Relaxed structures: Fm-3m TiN(100) on Ibam Ba2ZnAs2(010)

5 cells of TiN(100) on 1 of Ba2ZnAs2(010), with [031] along [001]; the film is strained by +2.8% and −2.2% in the plane and +0.1% along its normal. The learned potential PET-MAD placed the film on the substrate, for up to three pairs of terminations. DFT then relaxed up to 6 Å on each side of the interface, with the rest of the substrate held and the rest of the film rigid, and the same atoms of each slab alone.

The interface (16 As, 16 Ba, 30 N, 30 Ti and 8 Zn atoms), relaxed in r2SCAN+rVV10:
100
Lattice="6.543 0 0 0 6.8807 0 0 0 50.4" pbc="T T F"
Ba 3.272 1.462 6.626
Ba 6.541 5.43 6.624
As 0 2.061 7.075
As 3.267 4.833 7.075
Zn 1.639 3.448 8.521
Zn 4.907 3.45 8.522
As 3.272 2.05 9.906
As 0 4.838 9.908
Ba 0 1.338 10.363
Ba 3.27 5.554 10.365
Ba 3.272 2.097 13.309
Ba 0 4.784 13.309
As 0 1.385 13.733
As 3.272 5.495 13.733
Zn 1.636 0 15.178
Zn 4.907 0 15.178
As 3.272 1.385 16.624
As 0 5.495 16.624
Ba 0 2.097 17.047
Ba 3.272 4.784 17.047
Ba 3.272 1.343 20.028
Ba 0 5.537 20.028
As 0 2.055 20.451
As 3.272 4.826 20.451
Zn 1.636 3.44 21.896
Zn 4.907 3.44 21.896
As 3.272 2.055 23.342
As 0 4.826 23.342
Ba 0 1.343 23.765
Ba 3.272 5.537 23.765
Ba 3.262 2.079 26.738
Ba 6.53 4.8 26.738
As 6.524 1.388 27.128
As 3.266 5.489 27.129
Zn 1.623 6.88 28.577
Zn 4.894 6.879 28.621
As 3.243 1.316 30.083
As 0.001 5.563 30.083
Ba 0.04 2.083 30.347
Ba 3.203 4.796 30.348
Ti 2.929 0.728 33.149
N 0.934 1.394 33.103
N 2.294 5.484 33.104
Ti 0.298 6.15 33.148
N 3.58 2.786 33.168
N 6.19 4.092 33.168
N 4.885 6.879 33.181
Ti 1.614 3.439 33.343
Ti 5.509 2.061 33.371
Ti 4.261 4.817 33.372
N 2.924 0.689 35.243
N 0.303 6.189 35.243
Ti 0.96 1.327 35.286
N 5.541 2.066 35.311
Ti 3.558 2.725 35.329
N 1.613 3.439 35.292
Ti 6.212 4.152 35.329
N 4.229 4.812 35.312
Ti 2.266 5.551 35.286
Ti 4.885 6.879 35.306
Ti 2.916 0.688 37.378
N 0.959 1.373 37.416
Ti 5.536 2.053 37.387
N 3.575 2.751 37.432
Ti 1.614 3.44 37.384
N 6.195 4.128 37.432
Ti 4.234 4.826 37.387
N 2.269 5.506 37.416
Ti 0.311 6.191 37.378
N 4.885 6.88 37.424
Ti 4.885 0 39.53
N 2.924 0.688 39.501
Ti 0.959 1.376 39.53
N 5.541 2.064 39.501
Ti 3.577 2.752 39.53
N 1.616 3.44 39.501
Ti 6.194 4.128 39.53
N 4.233 4.816 39.501
Ti 2.268 5.504 39.53
N 0.307 6.192 39.501
Ti 2.922 0.687 41.61
N 0.96 1.375 41.629
Ti 5.539 2.063 41.61
N 3.578 2.751 41.629
Ti 1.613 3.439 41.61
N 6.195 4.128 41.629
Ti 4.23 4.816 41.61
N 2.269 5.504 41.629
Ti 0.304 6.192 41.61
N 4.886 6.88 41.629
Ti 0.96 1.374 43.608
Ti 3.577 2.75 43.608
Ti 6.195 4.126 43.608
Ti 2.269 5.503 43.608
Ti 4.886 6.879 43.608
N 2.925 0.689 43.788
N 5.542 2.065 43.788
N 1.616 3.442 43.788
N 4.234 4.818 43.788
N 0.308 6.194 43.788

The strained slab of Fm-3m TiN(100) alone (30 N and 30 Ti atoms), relaxed in r2SCAN+rVV10:
60
Lattice="6.543 0 0 0 6.8807 0 0 0 24" pbc="T T F"
N 0.959 1.375 6.678
N 3.576 2.752 6.678
N 6.193 4.128 6.678
N 2.268 5.504 6.678
N 4.885 6.88 6.678
Ti 2.922 0.688 6.846
Ti 5.539 2.064 6.846
Ti 1.613 3.44 6.846
Ti 4.23 4.816 6.846
Ti 0.304 6.192 6.846
N 2.922 0.688 8.819
N 5.539 2.064 8.819
N 1.613 3.44 8.819
N 4.23 4.816 8.819
N 0.305 6.192 8.819
Ti 4.885 0 8.861
Ti 0.959 1.376 8.861
Ti 3.576 2.752 8.861
Ti 6.193 4.128 8.861
Ti 2.268 5.504 8.861
Ti 2.922 0.688 10.92
Ti 5.539 2.064 10.92
Ti 1.614 3.44 10.92
Ti 4.231 4.816 10.92
Ti 0.305 6.193 10.92
N 4.885 0 10.97
N 0.959 1.376 10.97
N 3.576 2.752 10.97
N 6.194 4.128 10.97
N 2.268 5.504 10.97
N 2.923 0.688 13.043
N 5.54 2.065 13.043
N 1.615 3.441 13.043
N 4.232 4.817 13.043
N 0.306 6.193 13.043
Ti 4.884 0 13.072
Ti 0.958 1.376 13.072
Ti 3.575 2.753 13.072
Ti 6.193 4.129 13.072
Ti 2.267 5.505 13.072
N 4.885 0 15.171
Ti 2.921 0.688 15.152
N 0.959 1.376 15.171
Ti 5.538 2.064 15.152
N 3.577 2.752 15.171
Ti 1.612 3.44 15.152
N 6.194 4.128 15.171
Ti 4.229 4.816 15.152
N 2.268 5.504 15.171
Ti 0.303 6.192 15.152
Ti 0.959 1.375 17.15
Ti 3.577 2.751 17.15
Ti 6.194 4.127 17.15
Ti 2.268 5.503 17.15
Ti 4.885 6.879 17.15
N 2.924 0.69 17.33
N 5.541 2.066 17.33
N 1.615 3.442 17.33
N 4.233 4.818 17.33
N 0.307 6.194 17.33
